Relaxed structures from a DFT study of interstitial Al in AlN (P63mc)

They can include metastable forms and reference structures, such as a clean host or a free molecule. Learned potentials proposed many of the starting structures, and made any amorphous part.

A periodic cell (Al151N150, charge +3), relaxed in HSE06:
301
Lattice="15.5237 0 0 -7.7618 13.4439 0 0 0 14.9044" pbc="T T T"
Al 9.452 9.043 1.605
N 7.754 4.371 1.845
N -4.543 9.925 1.784
N 4.557 9.908 1.845
N -0.002 1.786 1.894
N 3.101 1.786 1.891
N 6.202 1.772 1.886
N 9.318 1.779 1.888
N 12.417 1.792 1.894
N -1.559 4.484 1.894
N 1.549 4.48 1.891
N 4.66 4.481 1.891
N 10.848 4.503 1.9
N -3.134 7.179 1.893
N -0.008 7.171 1.891
N 3.105 7.174 1.891
N 6.232 7.184 1.905
N 9.217 7.213 1.929
N 7.75 9.754 1.929
N -1.543 9.859 1.888
N 1.53 9.863 1.886
N -6.217 12.519 1.893
N -0.002 12.547 1.885
N 6.219 12.521 1.9
N -3.1 12.556 1.888
N 3.094 12.558 1.888
Al 7.706 6.084 2.322
Al 6.017 9.01 2.322
Al 1.548 0.893 2.478
Al 4.652 0.893 2.482
Al 7.761 0.888 2.474
Al 10.867 0.897 2.481
Al 13.973 0.897 2.48
Al 6.179 3.536 2.473
Al 9.334 3.546 2.477
Al -0.004 3.583 2.479
Al 3.093 3.578 2.475
Al 12.42 3.586 2.48
Al -1.557 6.273 2.478
Al 1.54 6.268 2.475
Al 4.627 6.257 2.486
Al 10.867 6.281 2.515
Al -3.076 8.967 2.48
Al -0.006 8.961 2.482
Al 3.046 8.961 2.473
Al 7.768 11.649 2.515
Al -4.639 11.675 2.48
Al -1.549 11.654 2.475
Al 1.544 11.656 2.474
Al 4.632 11.689 2.477
Al 8.004 8.207 3.39
N 7.796 6.411 4.274
N 6.345 8.924 4.274
N 1.554 0.895 4.375
N 4.658 0.898 4.378
N 7.763 0.902 4.37
N 10.868 0.898 4.377
N 13.972 0.898 4.375
N 0 3.586 4.375
N 3.107 3.587 4.371
N 6.221 3.612 4.366
N 9.313 3.606 4.371
N 12.42 3.585 4.375
N -1.553 6.277 4.375
N 1.555 6.275 4.371
N 4.659 6.275 4.378
N 10.88 6.271 4.401
N -3.125 8.962 4.372
N 0.002 8.963 4.378
N 3.133 8.96 4.366
N -4.668 11.635 4.372
N 4.675 11.641 4.371
N -1.555 11.651 4.372
N 1.558 11.65 4.37
N 7.765 11.665 4.401
N 9.241 8.921 4.513
Al 0.002 1.797 4.966
Al 3.105 1.795 4.964
Al 6.214 1.793 4.963
Al 9.313 1.792 4.965
Al 12.421 1.794 4.966
Al -1.548 4.481 4.966
Al 1.55 4.481 4.963
Al 4.648 4.471 4.97
Al 7.771 4.486 4.953
Al 10.885 4.466 4.981
Al 6.157 7.14 5.024
Al -3.08 7.174 4.984
Al 0.002 7.17 4.964
Al 3.091 7.168 4.97
Al -4.671 9.851 4.967
Al -1.554 9.862 4.966
Al 1.555 9.863 4.963
Al 4.665 9.865 4.953
Al -3.103 12.545 4.966
Al 0.001 12.549 4.958
Al 3.103 12.548 4.965
Al -6.195 12.568 4.984
Al 6.205 12.572 4.981
Al 9.426 7.125 5.137
Al 7.778 9.979 5.137
N 7.764 4.515 6.839
N 4.687 9.845 6.839
N 0.001 1.793 6.861
N 3.105 1.796 6.857
N 6.213 1.803 6.854
N 9.315 1.802 6.857
N 12.421 1.794 6.86
N -1.552 4.483 6.861
N 1.555 4.483 6.858
N 4.66 4.488 6.86
N 10.87 4.486 6.873
N -3.108 7.171 6.878
N 0.003 7.17 6.857
N 3.111 7.17 6.86
N 6.221 7.177 6.882
N -4.669 9.852 6.87
N -1.557 9.856 6.86
N 1.562 9.858 6.854
N -6.211 12.545 6.878
N -3.109 12.546 6.86
N 0.002 12.55 6.851
N 3.113 12.544 6.857
N 6.214 12.549 6.873
N 9.323 7.154 6.965
N 7.752 9.875 6.965
Al 4.658 0.9 7.441
Al 7.763 0.897 7.442
Al 10.869 0.898 7.445
Al 0.002 3.587 7.448
Al 3.102 3.585 7.449
Al 6.21 3.589 7.445
Al 1.551 6.272 7.449
Al 0.003 8.962 7.441
Al 3.108 8.962 7.445
Al -1.549 11.654 7.441
Al 1.553 11.653 7.442
Al 1.555 0.906 7.454
Al 13.972 0.906 7.455
Al 9.317 3.588 7.451
Al 12.427 3.581 7.455
Al -1.543 6.272 7.454
Al 4.646 6.268 7.468
Al 7.759 6.268 7.516
Al 10.896 6.256 7.513
Al -3.104 8.966 7.464
Al 6.203 8.963 7.516
Al 9.325 8.969 7.515
Al -4.654 11.651 7.464
Al 4.661 11.653 7.451
Al 7.76 11.687 7.513
N 1.552 0.899 9.348
N 4.657 0.901 9.336
N 7.763 0.897 9.336
N 10.868 0.898 9.34
N 13.972 0.897 9.349
N 0 3.586 9.345
N 3.106 3.587 9.343
N 6.214 3.591 9.341
N 9.31 3.59 9.347
N 12.419 3.585 9.349
N -1.55 6.273 9.348
N 1.554 6.274 9.343
N 0.003 8.961 9.336
N 3.112 8.964 9.341
N 4.659 11.646 9.347
N -1.549 11.654 9.335
N 1.554 11.652 9.336
N 4.66 6.276 9.356
N 7.76 6.276 9.4
N 10.868 6.272 9.396
N -3.109 8.965 9.365
N 6.21 8.96 9.4
N 9.316 8.964 9.409
N -4.658 11.648 9.365
N 7.761 11.654 9.396
Al 0 1.797 9.934
Al 3.106 1.795 9.928
Al 6.211 1.79 9.92
Al 9.314 1.788 9.924
Al 12.418 1.793 9.933
Al -1.549 4.48 9.934
Al 1.551 4.481 9.93
Al 4.654 4.477 9.931
Al 10.871 4.468 9.945
Al -3.09 7.168 9.944
Al 0.003 7.171 9.928
Al 3.099 7.17 9.931
Al -1.541 9.866 9.92
Al 1.551 9.862 9.92
Al 0.002 12.55 9.923
Al -6.205 12.562 9.944
Al -3.094 12.555 9.92
Al 3.1 12.55 9.924
Al 6.2 12.558 9.945
Al 7.761 4.468 9.951
Al 6.197 7.163 9.968
Al 9.319 7.169 9.978
Al -4.648 9.865 9.964
Al 4.644 9.866 9.951
Al 7.763 9.864 9.978
N -0.003 1.793 11.833
N 3.104 1.792 11.827
N 6.211 1.79 11.817
N 9.314 1.789 11.821
N 12.418 1.792 11.831
N -1.553 4.479 11.833
N 1.55 4.48 11.828
N 4.653 4.479 11.829
N 7.761 4.471 11.848
N 10.867 4.476 11.84
N -3.1 7.163 11.837
N -0.001 7.17 11.827
N 3.1 7.168 11.829
N -1.541 9.866 11.814
N 1.55 9.862 11.817
N 4.647 9.864 11.848
N 0.002 12.549 11.821
N 3.101 12.55 11.821
N -6.214 12.556 11.837
N -3.094 12.555 11.814
N 6.204 12.551 11.84
N 6.2 7.165 11.865
N 9.31 7.178 11.907
N -4.654 9.861 11.888
N 7.766 9.852 11.907
Al 1.551 0.909 12.417
Al 4.659 0.901 12.403
Al 7.762 0.894 12.405
Al 10.865 0.896 12.408
Al 13.969 0.905 12.418
Al -0.001 3.585 12.415
Al 3.097 3.582 12.411
Al 6.195 3.57 12.403
Al 9.322 3.569 12.409
Al 12.425 3.579 12.418
Al -1.543 6.267 12.417
Al 1.545 6.269 12.411
Al 4.635 6.261 12.417
Al 7.743 6.252 12.412
Al 10.887 6.258 12.414
Al -3.066 8.953 12.388
Al 0.005 8.962 12.403
Al 3.084 8.958 12.403
Al 6.181 8.958 12.412
Al 9.327 8.97 12.44
Al -4.647 11.691 12.388
Al -1.546 11.656 12.404
Al 1.55 11.653 12.405
Al 4.646 11.667 12.409
Al 7.758 11.678 12.414
N 1.547 0.898 14.317
N 4.655 0.906 14.302
N 7.76 0.896 14.307
N 10.868 0.897 14.307
N 13.97 0.898 14.319
N -0.004 3.583 14.315
N 3.096 3.582 14.312
N 6.188 3.568 14.299
N 9.324 3.573 14.307
N 12.42 3.583 14.319
N 7.732 6.24 14.335
N -1.554 6.268 14.317
N 1.545 6.268 14.312
N 4.642 6.265 14.323
N 10.87 6.265 14.327
N -3.05 8.946 14.277
N 0.007 8.957 14.302
N 3.079 8.953 14.299
N 6.165 8.955 14.335
N -4.645 11.708 14.277
N -1.554 11.651 14.307
N 1.551 11.651 14.307
N 4.652 11.667 14.307
N 7.755 11.66 14.327
N 9.337 8.976 14.505
Al 7.749 4.407 14.844
Al 9.298 7.071 14.82
Al 4.586 9.886 14.844
Al 7.667 9.896 14.82
Al -4.489 9.956 14.774
Al -0.003 1.797 14.901
Al 3.102 1.793 14.895
Al 6.204 1.779 14.89
Al 9.316 1.777 14.892
Al 12.416 1.791 14.898
Al -1.55 4.477 14.901
Al 1.545 4.477 14.896
Al 4.642 4.466 14.892
Al 10.874 4.461 14.902
Al -3.089 7.166 14.897
Al -0.002 7.168 14.895
Al 3.083 7.166 14.892
Al 6.177 7.152 14.868
Al -1.517 9.862 14.894
Al 1.538 9.862 14.89
Al 0.001 12.549 14.891
Al -6.206 12.564 14.897
Al -3.084 12.578 14.894
Al 3.092 12.558 14.892
Al 6.195 12.565 14.902

A periodic cell (Al151N150, charge +1), relaxed in HSE06:
301
Lattice="15.5237 0 0 -7.7618 13.4439 0 0 0 14.9044" pbc="T T T"
Al 0 7.153 0
Al 0 0.261 1.358
N 3.13 1.808 1.899
N 6.22 1.802 1.895
N 9.303 1.802 1.895
N 12.392 1.808 1.899
N -1.541 4.45 1.905
N 1.54 4.45 1.905
N 4.661 4.489 1.897
N 7.761 4.49 1.895
N 10.862 4.489 1.897
N -3.104 7.169 1.897
N 0 7.162 1.899
N 3.103 7.169 1.897
N 6.209 7.173 1.895
N 9.314 7.173 1.895
N -4.672 9.88 1.894
N -1.554 9.86 1.895
N 1.554 9.86 1.895
N 4.671 9.88 1.894
N 7.761 9.853 1.893
N 0 12.55 1.896
N -6.279 12.64 1.938
N -3.12 12.559 1.895
N 3.119 12.559 1.895
N 6.278 12.64 1.938
Al 4.69 0.907 2.487
Al 7.761 0.898 2.481
Al 10.833 0.907 2.486
N 0 1.706 2.474
Al 3.12 3.607 2.494
Al 6.215 3.594 2.482
Al 9.308 3.594 2.482
Al 12.403 3.607 2.494
Al -1.551 6.264 2.481
Al 1.55 6.264 2.481
Al 4.657 6.279 2.481
Al 7.761 6.277 2.482
Al 10.865 6.279 2.481
Al -3.106 8.966 2.477
Al 0 8.958 2.48
Al 3.105 8.966 2.477
Al 6.203 8.951 2.484
Al 9.32 8.951 2.484
Al -4.663 11.664 2.479
Al -1.554 11.65 2.478
Al 1.554 11.65 2.478
Al 4.662 11.664 2.479
Al 0 3.581 2.563
Al 7.761 11.542 2.611
Al 1.746 0.991 2.778
Al 13.777 0.991 2.778
N 4.668 0.904 4.388
N 7.761 0.895 4.376
N 10.855 0.904 4.388
N 3.108 3.584 4.398
N 6.212 3.59 4.379
N 9.311 3.59 4.379
N 12.414 3.584 4.398
N -1.558 6.277 4.379
N 1.557 6.277 4.379
N 4.658 6.28 4.377
N 7.761 6.279 4.379
N 10.865 6.28 4.377
N -3.107 8.966 4.373
N 0 8.963 4.376
N 3.107 8.966 4.373
N 6.212 8.967 4.38
N 9.311 8.967 4.38
N -4.665 11.655 4.376
N -1.555 11.652 4.374
N 1.554 11.652 4.374
N 4.664 11.655 4.376
N 0 3.631 4.457
N 7.761 11.649 4.456
N 1.636 0.885 4.586
N 13.887 0.885 4.586
Al 0 1.807 4.961
Al 6.224 1.8 4.969
Al 9.299 1.8 4.969
Al -1.561 4.5 5
Al 1.56 4.5 5
Al 4.667 4.493 4.97
Al 7.761 4.488 4.969
Al 10.856 4.493 4.97
Al -3.106 7.175 4.965
Al 0 7.17 4.965
Al 3.105 7.175 4.965
Al 6.209 7.169 4.968
Al 9.314 7.169 4.968
Al 7.761 9.83 5.007
Al -4.653 9.855 4.966
Al -1.552 9.859 4.963
Al 1.551 9.859 4.963
Al 4.652 9.855 4.966
Al -3.099 12.549 4.967
Al 0 12.547 4.963
Al 3.098 12.549 4.967
Al 3.174 1.823 5.074
Al 12.349 1.823 5.074
Al -6.186 12.523 5.055
Al 6.186 12.523 5.055
N 0 1.796 6.885
N 3.135 1.809 6.939
N 6.218 1.798 6.861
N 9.305 1.798 6.861
N 12.387 1.809 6.939
N -1.561 4.49 6.888
N 1.56 4.49 6.888
N 4.666 4.491 6.862
N 7.761 4.486 6.864
N 10.856 4.491 6.862
N -3.106 7.172 6.862
N 0 7.171 6.862
N 3.105 7.172 6.862
N 6.209 7.171 6.862
N 9.313 7.171 6.862
N 7.761 9.844 6.885
N -4.654 9.856 6.861
N -1.552 9.858 6.86
N 1.551 9.858 6.86
N 4.653 9.856 6.861
N -6.204 12.53 6.926
N -3.101 12.546 6.86
N 0 12.548 6.86
N 3.1 12.546 6.86
N 6.203 12.53 6.926
Al 1.556 0.903 7.456
Al 4.687 0.888 7.465
Al 7.761 0.895 7.453
Al 10.836 0.888 7.465
Al 13.967 0.903 7.456
Al 0 3.591 7.454
Al 3.118 3.614 7.47
Al 6.213 3.589 7.453
Al 9.31 3.589 7.453
Al 12.405 3.614 7.47
Al -1.553 6.284 7.459
Al 1.552 6.284 7.459
Al 4.658 6.28 7.453
Al 7.761 6.276 7.453
Al 10.865 6.28 7.453
Al -3.1 8.96 7.452
Al 0 8.962 7.451
Al 3.099 8.96 7.452
Al 6.2 8.955 7.458
Al 9.323 8.955 7.458
Al -4.636 11.638 7.467
Al -1.547 11.647 7.45
Al 1.546 11.647 7.45
Al 4.635 11.638 7.467
Al 7.761 11.63 7.477
N 4.685 0.883 9.343
N 7.761 0.893 9.347
N 10.838 0.883 9.343
N 3.114 3.611 9.347
N 6.211 3.586 9.349
N 9.312 3.586 9.349
N 12.409 3.611 9.347
N 4.657 6.279 9.349
N 7.761 6.276 9.349
N 10.866 6.279 9.349
N -3.1 8.958 9.349
N 0 8.96 9.349
N 3.099 8.958 9.349
N 6.201 8.957 9.348
N 9.322 8.957 9.348
N -1.547 11.645 9.347
N 1.546 11.645 9.347
N 1.56 0.897 9.366
N 13.963 0.897 9.366
N 0 3.588 9.359
N -1.551 6.281 9.353
N 1.55 6.281 9.353
N -4.635 11.638 9.351
N 4.634 11.638 9.351
N 7.761 11.632 9.355
Al 0 1.797 9.919
Al 3.143 1.811 9.876
Al 6.22 1.795 9.939
Al 9.303 1.795 9.939
Al 12.38 1.811 9.876
Al -1.559 4.49 9.928
Al 1.558 4.49 9.928
Al 4.666 4.491 9.941
Al 7.761 4.484 9.936
Al 10.857 4.491 9.941
Al -3.104 7.169 9.94
Al 0 7.172 9.942
Al 3.103 7.169 9.94
Al 6.208 7.167 9.938
Al 9.315 7.167 9.938
Al -4.649 9.847 9.938
Al 4.648 9.847 9.938
Al 7.761 9.836 9.925
Al -1.55 9.855 9.937
Al 1.549 9.855 9.937
Al -6.198 12.524 9.894
Al -3.09 12.544 9.938
Al 0 12.546 9.936
Al 3.089 12.544 9.938
Al 6.197 12.524 9.894
N 3.171 1.825 11.745
N 12.351 1.825 11.745
N 6.222 1.798 11.833
N 9.3 1.798 11.833
N -1.561 4.48 11.824
N 1.56 4.48 11.824
N 4.667 4.491 11.835
N 7.761 4.486 11.832
N 10.856 4.491 11.835
N -3.102 7.165 11.839
N 0 7.163 11.841
N 3.102 7.165 11.839
N 6.208 7.167 11.834
N 9.314 7.167 11.834
N -4.651 9.845 11.834
N 4.65 9.845 11.834
N 7.761 9.831 11.812
N -1.551 9.855 11.837
N 1.55 9.855 11.837
N -6.195 12.511 11.78
N -3.096 12.548 11.834
N 0 12.546 11.835
N 3.096 12.548 11.834
N 6.194 12.511 11.78
N 0 1.776 11.85
Al 1.65 0.883 12.231
Al 13.873 0.883 12.231
Al 7.761 11.627 12.338
Al 4.673 0.904 12.408
Al 7.761 0.895 12.421
Al 10.85 0.904 12.408
Al 0 3.61 12.376
Al 3.119 3.587 12.402
Al 6.214 3.589 12.419
Al 9.309 3.589 12.419
Al 12.404 3.587 12.402
Al -1.554 6.267 12.425
Al 1.553 6.267 12.425
Al 4.658 6.276 12.422
Al 7.761 6.274 12.418
Al 10.865 6.276 12.422
Al -3.099 8.954 12.423
Al 0 8.956 12.423
Al 3.098 8.954 12.423
Al 6.207 8.955 12.415
Al 9.316 8.955 12.415
Al -4.64 11.636 12.396
Al -1.548 11.647 12.422
Al 1.547 11.647 12.422
Al 4.639 11.636 12.396
N 1.739 0.899 14.065
N 13.783 0.899 14.065
N 7.761 11.615 14.234
N 4.689 0.899 14.313
N 7.761 0.893 14.318
N 10.834 0.899 14.313
Al 0 1.626 14.333
N 0 3.518 14.285
N 3.117 3.587 14.309
N 6.213 3.59 14.318
N 9.31 3.59 14.318
N 12.406 3.587 14.309
N -1.548 6.243 14.326
N 1.547 6.243 14.326
N 4.657 6.276 14.319
N 7.761 6.278 14.317
N 10.866 6.276 14.319
N 0 8.949 14.322
N -3.103 8.954 14.323
N 3.102 8.954 14.323
N 6.208 8.96 14.316
N 9.315 8.96 14.316
N -4.65 11.643 14.307
N -1.551 11.645 14.321
N 1.551 11.645 14.321
N 4.649 11.643 14.307
Al -6.204 12.589 14.714
Al 6.203 12.59 14.714
Al 3.137 1.797 14.869
Al 6.223 1.799 14.899
Al 9.299 1.799 14.899
Al 12.386 1.797 14.869
Al -1.543 4.435 14.901
Al 1.542 4.435 14.901
Al 4.661 4.486 14.899
Al 7.761 4.488 14.901
Al 10.862 4.486 14.899
Al -3.099 7.157 14.903
Al 3.098 7.157 14.903
Al 6.208 7.169 14.899
Al 9.315 7.169 14.899
Al -4.657 9.854 14.895
Al -1.55 9.852 14.902
Al 1.549 9.852 14.902
Al 4.656 9.854 14.895
Al 7.761 9.854 14.879
Al 0 12.547 14.901
Al -3.099 12.554 14.891
Al 3.098 12.554 14.891

A periodic cell (Al151N150, net moment 1 μB), relaxed in HSE06:
301
Lattice="15.5237 0 0 -7.7618 13.4439 0 0 0 14.9044" pbc="T T T"
Al 7.762 4.483 0.001
Al -3.103 7.165 0
Al 3.103 7.165 0
Al -1.554 9.857 0.001
Al 1.554 9.857 0.001
Al 0 12.548 0.001
Al 0 0.414 1.391
N 3.135 1.801 1.918
N 6.223 1.802 1.897
N 9.3 1.802 1.897
N 12.388 1.801 1.918
N -1.534 4.438 1.9
N 1.533 4.438 1.9
N 4.658 4.486 1.899
N 7.762 4.49 1.899
N 10.865 4.486 1.899
N -3.102 7.166 1.898
N 0 7.159 1.898
N 3.102 7.166 1.898
N 6.21 7.175 1.898
N 9.313 7.175 1.898
N -4.671 9.881 1.898
N -1.554 9.858 1.899
N 1.553 9.858 1.899
N 4.671 9.881 1.898
N 7.762 9.872 1.893
N 0 12.548 1.9
N -3.114 12.557 1.902
N 3.114 12.557 1.902
N -6.259 12.659 1.971
N 6.259 12.659 1.972
Al 4.696 0.905 2.491
Al 7.762 0.897 2.483
Al 10.827 0.905 2.491
Al 3.114 3.598 2.496
Al 6.213 3.592 2.484
Al 9.31 3.592 2.484
Al 12.409 3.598 2.496
Al -1.547 6.253 2.48
Al 1.547 6.253 2.48
Al 4.657 6.278 2.481
Al 7.762 6.278 2.484
Al 10.866 6.278 2.481
Al -3.107 8.964 2.478
Al 0 8.955 2.481
Al 3.106 8.964 2.478
Al 6.207 8.96 2.483
Al 9.316 8.96 2.483
Al -1.554 11.649 2.482
Al 1.554 11.649 2.482
Al -4.663 11.669 2.488
Al 4.663 11.669 2.488
Al 0 3.528 2.559
Al 7.762 11.589 2.591
Al 1.789 0.944 2.838
Al 13.735 0.944 2.838
N 0 1.636 2.781
N 4.685 0.901 4.394
N 7.762 0.892 4.379
N 10.838 0.901 4.394
N 3.113 3.582 4.402
N 6.214 3.589 4.382
N 9.309 3.589 4.382
N 12.41 3.582 4.402
N -1.561 6.278 4.378
N 1.56 6.278 4.378
N 4.66 6.279 4.378
N 7.762 6.278 4.381
N 10.863 6.279 4.378
N -3.104 8.961 4.374
N 0 8.96 4.378
N 3.103 8.961 4.374
N 6.211 8.965 4.381
N 9.312 8.965 4.381
N -4.651 11.639 4.387
N -1.551 11.649 4.379
N 1.551 11.649 4.379
N 4.651 11.639 4.387
N 0 3.654 4.466
N 7.762 11.65 4.453
N 1.695 0.857 4.65
N 13.828 0.857 4.65
Al 0 1.781 4.866
Al 6.23 1.798 4.975
Al 9.293 1.798 4.975
Al -1.56 4.497 4.999
Al 1.559 4.497 4.999
Al 4.667 4.493 4.971
Al 7.762 4.488 4.972
Al 10.856 4.493 4.971
Al -3.105 7.172 4.964
Al 0 7.166 4.961
Al 3.105 7.172 4.964
Al 6.21 7.169 4.968
Al 9.314 7.169 4.968
Al -4.649 9.848 4.969
Al 4.648 9.848 4.969
Al 7.762 9.835 5
Al -1.551 9.856 4.965
Al 1.551 9.856 4.965
Al -3.097 12.547 4.973
Al 0 12.545 4.968
Al 3.096 12.547 4.973
Al 3.198 1.824 5.092
Al 12.325 1.824 5.092
Al -6.176 12.503 5.067
Al 6.176 12.503 5.067
N 0 1.792 6.847
N 6.222 1.797 6.868
N 9.302 1.797 6.868
N -1.568 4.493 6.887
N 1.567 4.493 6.887
N 4.671 4.493 6.864
N 7.762 4.485 6.868
N 10.852 4.493 6.864
N -3.107 7.172 6.862
N 0 7.172 6.859
N 3.107 7.172 6.862
N 6.21 7.168 6.863
N 9.313 7.168 6.863
N -4.652 9.85 6.864
N 4.651 9.85 6.864
N 7.762 9.837 6.882
N -1.552 9.857 6.864
N 1.551 9.857 6.864
N -6.202 12.512 6.935
N -3.098 12.545 6.867
N 0 12.547 6.867
N 3.097 12.545 6.867
N 6.201 12.512 6.935
N 3.153 1.815 6.952
N 12.371 1.815 6.952
Al 1.554 0.903 7.42
Al 13.969 0.903 7.42
Al 0 3.58 7.423
Al 4.691 0.886 7.477
Al 7.762 0.894 7.462
Al 10.833 0.886 7.477
Al 3.122 3.615 7.471
Al 6.214 3.588 7.458
Al 9.31 3.588 7.458
Al 12.401 3.615 7.471
Al -1.553 6.284 7.454
Al 1.552 6.284 7.454
Al 4.658 6.279 7.455
Al 7.762 6.275 7.454
Al 10.865 6.279 7.455
Al -3.1 8.958 7.456
Al 0 8.961 7.453
Al 3.1 8.958 7.456
Al 6.199 8.953 7.457
Al 9.324 8.953 7.457
Al -4.634 11.633 7.471
Al -1.547 11.646 7.457
Al 1.547 11.646 7.457
Al 4.633 11.633 7.471
Al 7.762 11.623 7.479
N 1.561 0.896 9.335
N 13.962 0.896 9.335
N 0 3.597 9.332
N 3.119 3.61 9.345
N 12.404 3.61 9.345
N -1.552 6.29 9.346
N 1.551 6.29 9.346
N 6.198 8.953 9.346
N 9.325 8.953 9.346
N 4.686 0.881 9.354
N 7.762 0.893 9.357
N 10.837 0.881 9.354
N 6.212 3.585 9.355
N 9.312 3.585 9.355
N 4.657 6.277 9.351
N 7.762 6.274 9.351
N 10.866 6.277 9.351
N -3.101 8.96 9.353
N 0 8.964 9.352
N 3.1 8.96 9.353
N -4.632 11.636 9.352
N -1.547 11.646 9.355
N 1.546 11.646 9.355
N 4.631 11.636 9.352
N 7.762 11.625 9.352
Al 0 1.798 9.885
Al 3.132 1.806 9.874
Al 6.217 1.793 9.949
Al 9.306 1.793 9.949
Al 12.391 1.806 9.874
Al -1.561 4.494 9.907
Al 1.56 4.494 9.907
Al 4.665 4.489 9.945
Al 7.762 4.482 9.942
Al 10.859 4.489 9.945
Al -3.104 7.171 9.942
Al 0 7.174 9.941
Al 3.104 7.171 9.942
Al 6.208 7.166 9.941
Al 9.316 7.166 9.941
Al 7.762 9.831 9.918
Al -4.651 9.851 9.945
Al -1.551 9.856 9.943
Al 1.55 9.856 9.943
Al 4.651 9.851 9.945
Al -6.199 12.531 9.882
Al -3.094 12.542 9.949
Al 0 12.545 9.945
Al 3.094 12.542 9.949
Al 6.199 12.531 9.882
N 3.155 1.82 11.746
N 12.368 1.82 11.745
N 0 1.799 11.793
N 6.218 1.795 11.843
N 9.305 1.795 11.843
N -1.574 4.496 11.793
N 1.573 4.496 11.793
N 4.666 4.488 11.839
N 7.762 4.482 11.837
N 10.857 4.488 11.839
N -3.106 7.172 11.84
N 0 7.168 11.84
N 3.105 7.172 11.84
N 6.208 7.163 11.836
N 9.315 7.163 11.836
N 7.762 9.813 11.796
N -4.656 9.853 11.841
N -1.552 9.858 11.842
N 1.552 9.858 11.842
N 4.656 9.853 11.841
N -6.203 12.517 11.762
N -3.104 12.548 11.845
N 0 12.545 11.844
N 3.103 12.548 11.845
N 6.202 12.517 11.762
Al 1.615 0.889 12.241
Al 13.908 0.889 12.241
Al 0 3.63 12.318
Al 7.762 11.616 12.316
Al 4.657 0.905 12.417
Al 7.762 0.895 12.428
Al 10.867 0.905 12.417
Al 3.109 3.583 12.398
Al 6.211 3.587 12.425
Al 9.312 3.587 12.425
Al 12.414 3.583 12.398
Al -1.555 6.27 12.423
Al 1.555 6.27 12.423
Al 4.656 6.273 12.425
Al 7.762 6.272 12.422
Al 10.867 6.273 12.425
Al -3.105 8.961 12.429
Al 0 8.96 12.427
Al 3.104 8.961 12.429
Al 6.21 8.953 12.417
Al 9.314 8.953 12.417
Al -4.662 11.65 12.413
Al -1.554 11.651 12.43
Al 1.553 11.651 12.43
Al 4.662 11.65 12.413
N 1.695 0.899 14.067
N 13.828 0.899 14.067
N 0 3.633 14.188
N 7.762 11.558 14.187
N 4.67 0.905 14.322
N 7.762 0.894 14.324
N 10.853 0.905 14.322
N 3.108 3.584 14.308
N 6.211 3.588 14.323
N 9.312 3.588 14.323
N 12.415 3.584 14.308
N -1.556 6.263 14.324
N 1.555 6.263 14.324
N 4.656 6.271 14.322
N 7.762 6.273 14.32
N 10.867 6.271 14.322
N 6.206 8.947 14.318
N 9.318 8.947 14.318
N -3.11 8.964 14.328
N 0 8.958 14.325
N 3.109 8.964 14.328
N -4.683 11.66 14.324
N -1.559 11.652 14.328
N 1.559 11.652 14.328
N 4.683 11.66 14.324
Al 0 1.761 14.432
Al -6.281 12.598 14.753
Al 6.281 12.599 14.753
Al 3.095 1.788 14.882
Al 6.214 1.796 14.901
Al 9.309 1.796 14.901
Al 12.428 1.788 14.882
Al -1.537 4.45 14.891
Al 1.536 4.45 14.891
Al 4.652 4.479 14.9
Al 10.871 4.479 14.9
Al 0 7.158 14.902
Al 6.207 7.163 14.902
Al 9.316 7.163 14.902
Al 7.762 9.841 14.874
Al -4.669 9.867 14.898
Al 4.668 9.867 14.898
Al -3.12 12.557 14.897
Al 3.12 12.557 14.897
